Relaxed structures: In0.5625Ga0.4375As/In0.75Ga0.25As0.5P0.5 on InP(001)

Each layer is strained to the substrate's lattice, and an alloy is one quasirandom cell.

A superlattice of the two layers (As36Ga17In31P12), relaxed in r2SCAN:
96
Lattice="8.3226 0 0 0 8.3226 0 0 0 35.3023" pbc="T T T"
In 8.284 4.15 0.731
In 8.262 0.01 0.819
Ga 4.211 4.114 0.805
In 4.216 0.051 0.853
As 2.162 4.199 2.174
As 6.173 4.143 2.3
As 2.069 8.254 2.341
As 6.249 0.015 2.489
Ga 2.095 6.172 3.659
Ga 6.228 6.181 3.722
In 2.083 2.125 3.776
Ga 6.236 2.141 3.77
As 0.01 6.133 5.054
As 4.15 6.145 5.074
As 4.27 2.174 5.222
As 8.212 2.18 5.218
Ga 4.191 4.206 6.591
Ga 8.289 4.208 6.592
In 4.193 8.277 6.613
In 8.283 8.271 6.619
As 2.081 4.171 7.903
As 6.238 4.273 8.017
As 2.088 0.006 8.126
As 6.226 8.215 8.239
In 6.224 2.148 9.598
In 2.102 2.161 9.591
In 2.1 6.176 9.587
Ga 6.228 6.175 9.588
As 8.218 6.194 11.007
As 0.006 2.11 11.137
As 4.27 6.12 11.082
As 4.159 2.208 11.215
Ga 4.203 4.213 12.644
In 4.19 8.281 12.583
In 8.284 8.27 12.592
In 8.288 4.201 12.688
As 2.2 4.293 14.085
As 2.08 8.19 14.114
As 6.125 4.171 14.193
As 6.233 8.316 14.206
In 2.12 2.084 15.509
Ga 6.193 2.073 15.545
Ga 2.124 6.24 15.6
Ga 6.207 6.251 15.569
As 8.223 2.108 16.899
As 8.302 6.21 16.902
As 4.251 1.987 17.031
As 4.192 6.33 17.015
In 8.279 0.013 18.446
Ga 4.21 0.006 18.477
In 8.233 4.142 18.523
In 4.232 4.153 18.504
As 2.18 0.013 19.862
As 6.146 0.09 20.004
As 2.083 4.154 19.962
P 6.218 4.057 20.084
In 2.13 2.06 21.496
Ga 6.191 2.116 21.477
In 6.222 6.207 21.451
In 2.108 6.27 21.465
P 8.213 2.083 22.769
P 8.32 6.237 22.861
P 4.266 2.095 22.96
As 4.174 6.234 23.07
In 8.258 0.021 24.255
Ga 4.232 0.077 24.309
In 8.311 4.138 24.298
Ga 4.184 4.089 24.358
As 2.168 0.031 25.66
P 6.152 0.019 25.689
P 2.184 4.131 25.685
P 6.146 4.146 25.709
In 6.18 6.257 27.15
In 2.09 2.112 27.235
In 6.223 2.069 27.191
In 2.148 6.212 27.19
P 8.303 2.088 28.643
As 8.301 6.228 28.674
As 4.172 2.004 28.808
As 4.192 6.326 28.847
In 8.303 0.063 30.178
In 8.246 4.09 30.201
Ga 4.182 0.03 30.255
In 4.224 4.142 30.308
As 2.168 0.025 31.651
As 6.156 0.123 31.731
As 2.044 4.15 31.717
P 6.267 4.038 31.812
In 6.262 6.216 33.14
Ga 6.215 2.12 33.238
In 2.068 6.261 33.222
In 2.111 2.078 33.276
P 8.209 2.05 34.577
P 8.295 6.274 34.64
P 4.275 2.174 34.69
As 4.199 6.153 34.738
